Relaxed surfaces of Te2AlGa3Ba12O24 (Pm)

Miller indices refer to the conventional cell with roughly a = 17.3 Å, b = 5.8 Å, c = 7.1 Å, beta = 113.9°. A slab's termination, or an adsorbate's site, needn't be the most stable one. Unless it was free, the lattice is the bulk crystal's, which may come from another functional.

A (001) slab (2 Al, 24 Ba, 6 Ga, 48 O and 4 Te atoms), relaxed in r2SCAN+rVV10 with the first 24 atoms held:
84
Lattice="5.7639 0 0 0 17.3209 0 0 0 26.2061" pbc="T T F"
Ba 0 5.832 11.702
Ba 2.882 8.571 11.749
O 0 14.359 11.728
Ba 2.882 14.488 11.711
O 2.882 0.015 11.769
O 0 2.864 11.817
Ba 2.882 2.864 11.766
O 2.882 5.687 11.78
O 0 8.719 11.785
Ba 0 11.561 11.774
O 2.882 11.56 11.817
Ba 0 17.207 11.76
Ba 2.882 0.042 14.45
O 2.882 2.883 14.436
O 0 5.736 14.389
Ba 2.882 5.722 14.435
O 2.882 8.562 14.421
O 0 11.591 14.433
Ba 0 14.414 14.424
O 2.882 14.427 14.395
Ba 0 2.763 14.503
Ba 0 8.714 14.459
Ba 2.882 11.45 14.512
O 0 17.225 14.474
O 0 2.858 7.905
O 2.882 11.563 7.911
O 2.882 0.012 7.967
Ba 2.882 2.861 7.957
O 2.882 5.687 7.955
Ba 0 5.875 7.99
Ba 2.882 8.549 8.005
O 0 8.722 7.961
Ba 0 11.566 7.954
O 0 14.348 8.016
Ba 2.882 14.523 7.977
Ba 0 17.172 7.998
Te 0 2.855 9.843
Te 2.882 11.559 9.847
O 1.364 1.497 9.854
O 4.4 1.497 9.854
O 1.362 4.22 9.851
O 4.402 4.22 9.851
Ga 2.882 5.871 9.853
O 1.44 7.205 9.857
O 4.324 7.205 9.857
Ga 0 8.55 9.86
O 1.52 10.198 9.854
O 4.244 10.198 9.854
O 1.509 12.922 9.856
O 4.255 12.922 9.856
Al 0 14.555 9.858
O 1.409 15.811 9.858
O 4.355 15.811 9.858
Ga 2.882 17.148 9.858
Al 0 0.09 16.345
O 1.406 1.362 16.349
O 4.358 1.362 16.349
Ga 2.882 8.732 16.349
O 1.505 15.795 16.347
O 4.259 15.795 16.347
Ga 2.882 2.686 16.351
O 1.361 4.369 16.355
O 4.403 4.369 16.355
Te 0 5.733 16.362
O 1.365 7.093 16.352
O 4.399 7.093 16.352
O 1.445 10.08 16.354
O 4.319 10.08 16.354
Ga 0 11.413 16.358
O 1.523 13.071 16.359
O 4.241 13.071 16.359
Te 2.882 14.438 16.363
Ba 2.882 0.068 18.222
Ba 0 2.714 18.219
O 2.882 2.88 18.24
Ba 2.882 5.73 18.247
O 2.882 8.555 18.25
Ba 0 8.737 18.207
Ba 2.882 11.413 18.217
O 0 17.217 18.19
O 0 5.738 18.3
O 0 11.591 18.254
Ba 0 14.438 18.253
O 2.882 14.445 18.299

A (001) slab (3 Al, 36 Ba, 9 Ga, 72 O and 6 Te atoms), relaxed in r2SCAN+rVV10 with the first 42 atoms held:
126
Lattice="5.7639 0 0 0 17.3209 0 0 0 32.6946" pbc="T T F"
Ba 2.882 0.042 14.45
O 2.882 2.883 14.436
O 0 5.736 14.389
Ba 2.882 5.722 14.435
O 2.882 8.562 14.421
O 0 11.591 14.433
Ba 0 14.414 14.424
O 2.882 14.427 14.395
Ba 0 2.763 14.503
Ba 0 8.714 14.459
Ba 2.882 11.45 14.512
O 0 17.225 14.474
Al 0 0.11 16.344
O 1.408 1.362 16.347
O 4.356 1.362 16.347
Ga 2.882 2.677 16.35
O 1.359 4.371 16.348
O 4.405 4.371 16.348
Te 0 5.73 16.347
O 1.36 7.092 16.347
O 4.404 7.092 16.347
Ga 2.882 8.747 16.344
O 1.442 10.076 16.35
O 4.322 10.076 16.35
O 1.524 13.068 16.349
O 4.24 13.068 16.349
Te 2.882 14.431 16.35
O 1.511 15.791 16.346
O 4.253 15.791 16.346
Ga 0 11.403 16.355
Ba 2.882 0.037 18.2
Ba 0 2.756 18.249
Ba 0 8.702 18.191
Ba 2.882 11.441 18.238
O 0 17.229 18.216
O 2.882 2.885 18.258
O 0 5.734 18.305
Ba 2.882 5.734 18.255
O 2.882 8.557 18.268
O 0 11.589 18.274
Ba 0 14.431 18.262
O 2.882 14.43 18.306
O 0 2.859 7.897
O 2.882 11.57 7.908
O 2.882 0.003 7.97
Ba 2.882 2.858 7.953
O 2.882 5.69 7.953
Ba 0 5.875 7.988
Ba 2.882 8.545 8.004
O 0 8.715 7.96
Ba 0 11.568 7.955
O 0 14.352 8.022
Ba 2.882 14.523 7.982
Ba 0 17.164 7.999
O 1.365 1.496 9.847
O 4.399 1.496 9.847
Te 0 2.853 9.834
O 1.363 4.219 9.845
O 4.401 4.219 9.845
O 1.519 10.197 9.848
O 4.244 10.197 9.848
Te 2.882 11.559 9.843
Ga 2.882 5.867 9.853
O 1.44 7.203 9.86
O 4.324 7.203 9.86
Ga 0 8.549 9.86
O 1.508 12.922 9.858
O 4.255 12.922 9.858
Al 0 14.552 9.866
O 1.409 15.81 9.868
O 4.355 15.81 9.868
Ga 2.882 17.147 9.863
Ba 0 5.829 11.704
Ba 2.882 8.571 11.746
O 0 14.354 11.74
Ba 2.882 14.487 11.719
O 2.882 0.021 11.776
O 0 2.859 11.801
Ba 2.882 2.864 11.769
O 2.882 5.681 11.782
O 0 8.722 11.786
Ba 0 11.557 11.78
O 2.882 11.552 11.807
Ba 0 17.211 11.762
O 0 2.768 20.949
Ba 2.882 2.911 20.935
O 2.882 5.759 20.918
O 0 8.606 20.893
Ba 2.882 8.593 20.923
O 2.882 11.429 20.909
O 0 14.466 20.919
Ba 0 17.281 20.906
O 2.882 17.296 20.894
Ba 0 5.637 20.984
Ba 0 11.582 20.951
Ba 2.882 14.322 20.996
O 1.504 1.345 22.836
O 4.26 1.345 22.836
Al 0 2.959 22.824
O 1.405 4.231 22.826
O 4.359 4.231 22.826
Ga 2.882 5.557 22.834
O 1.362 7.239 22.849
O 4.402 7.239 22.849
O 1.365 9.963 22.849
O 4.398 9.963 22.849
Ga 2.882 11.602 22.838
O 1.445 12.951 22.839
O 4.319 12.951 22.839
Ga 0 14.286 22.846
Te 0 8.602 22.86
O 1.522 15.942 22.852
O 4.242 15.942 22.852
Te 2.882 17.309 22.855
O 0 2.772 24.673
Ba 2.882 2.941 24.706
Ba 0 5.578 24.704
O 2.882 5.742 24.725
Ba 2.882 8.6 24.74
O 2.882 11.431 24.74
Ba 0 11.611 24.698
Ba 2.882 14.282 24.706
O 0 14.459 24.743
Ba 0 17.311 24.742
O 2.882 -0.001 24.79
O 0 8.605 24.796
